Relaxed structures: R-3m YOF(01-12) on P-3m1 Pr2O3(0001)

1 cell of YOF(01-12) on 2 of Pr2O3(0001), with [2-1-10] along [11-20]; the film is strained by +2.5% and +1.1% in the plane and −1.6% along its normal. The learned potential PET-MAD placed the film on the substrate, for up to three pairs of terminations. DFT then relaxed up to 6 Å on each side of the interface, with the rest of the substrate held and the rest of the film rigid, and the same atoms of each slab alone.

The interface (12 F, 30 O, 12 Pr and 12 Y atoms), relaxed in r2SCAN+rVV10:
66
Lattice="3.8818 0 0 0 6.7234 0 0 0 50.4" pbc="T T F"
O 3.881 2.239 7.614
O 1.94 5.6 7.614
Pr 1.939 1.116 8.271
Pr 3.88 4.478 8.271
O 0.003 0.006 9.824
O 1.944 3.368 9.824
Pr 3.88 2.24 11.339
Pr 1.939 5.601 11.339
O 1.943 1.121 12.022
O 0.002 4.483 12.022
O 0 2.241 13.813
O 1.941 5.603 13.813
Pr 1.941 1.121 14.462
Pr 0 4.482 14.462
O 0 0 15.949
O 1.941 3.362 15.949
Pr 0 2.241 17.437
Pr 1.941 5.603 17.437
O 1.941 1.121 18.086
O 0 4.482 18.086
O 1.941 5.612 19.843
O 0 2.233 19.865
Pr 1.941 1.118 20.51
Pr 0 4.486 20.5
O 1.94 3.423 22.019
O 3.881 6.668 21.998
Pr 1.94 5.606 23.475
Pr 3.881 2.254 23.553
O 1.94 1.108 24.141
O 3.881 4.521 24.276
O 3.881 2.202 25.889
F 1.94 5.685 25.883
Y 1.94 1.296 26.582
Y 3.881 4.329 26.588
F 3.881 6.627 27.274
O 1.94 3.462 27.368
O 1.94 1.066 28.843
F 3.881 4.596 28.922
Y 3.881 0.186 29.648
Y 1.94 3.215 29.597
F 1.94 5.531 30.338
O 3.88 2.335 30.395
O 3.881 6.695 31.888
F 1.939 3.471 31.954
Y 3.88 2.116 32.633
Y 1.94 5.815 32.697
O 1.939 1.236 33.441
F 3.88 4.459 33.373
O 1.94 5.604 34.934
F 3.88 2.381 35
Y 1.939 1.025 35.679
Y 3.881 4.725 35.743
F 1.939 3.368 36.419
O 3.88 0.146 36.486
O 3.88 4.514 37.979
F 1.941 1.289 38.051
Y 3.879 6.65 38.744
Y 1.941 3.624 38.779
F 0.002 2.271 39.467
O 1.94 5.762 39.563
O 1.943 3.36 40.982
F 3.88 0.234 41.092
Y 0.006 2.538 41.784
Y 1.94 5.518 41.793
O 0.002 4.613 42.502
F 1.936 1.213 42.658

The strained slab of R-3m YOF(01-12) alone (12 F, 12 O and 12 Y atoms), relaxed in r2SCAN+rVV10:
36
Lattice="3.8818 0 0 0 6.7234 0 0 0 30.24" pbc="T T F"
F 1.943 5.648 6.649
O 3.88 2.244 6.806
Y 1.939 1.337 7.514
Y 3.878 4.319 7.523
F 3.881 6.621 8.218
O 1.939 3.499 8.325
O 1.939 1.095 9.744
F 3.88 4.585 9.84
Y 1.938 3.233 10.529
Y 3.879 0.207 10.563
O 3.879 2.343 11.328
F 1.938 5.568 11.257
O 3.878 6.711 12.821
F 1.937 3.488 12.886
Y 3.877 2.132 13.565
Y 1.938 5.832 13.63
F 3.878 4.475 14.305
O 1.937 1.253 14.373
F 3.878 2.397 15.932
O 1.938 5.62 15.867
Y 1.937 1.041 16.611
Y 3.879 4.741 16.676
O 3.877 0.162 17.419
F 1.937 3.385 17.351
O 3.878 4.53 18.912
F 1.938 1.305 18.984
Y 1.939 3.64 19.711
Y 3.877 6.667 19.676
F 3.881 2.288 20.4
O 1.937 5.778 20.495
O 1.941 3.376 21.914
F 3.877 0.251 22.024
Y 0.004 2.555 22.717
Y 1.937 5.534 22.726
O 0 4.629 23.435
F 1.933 1.23 23.591
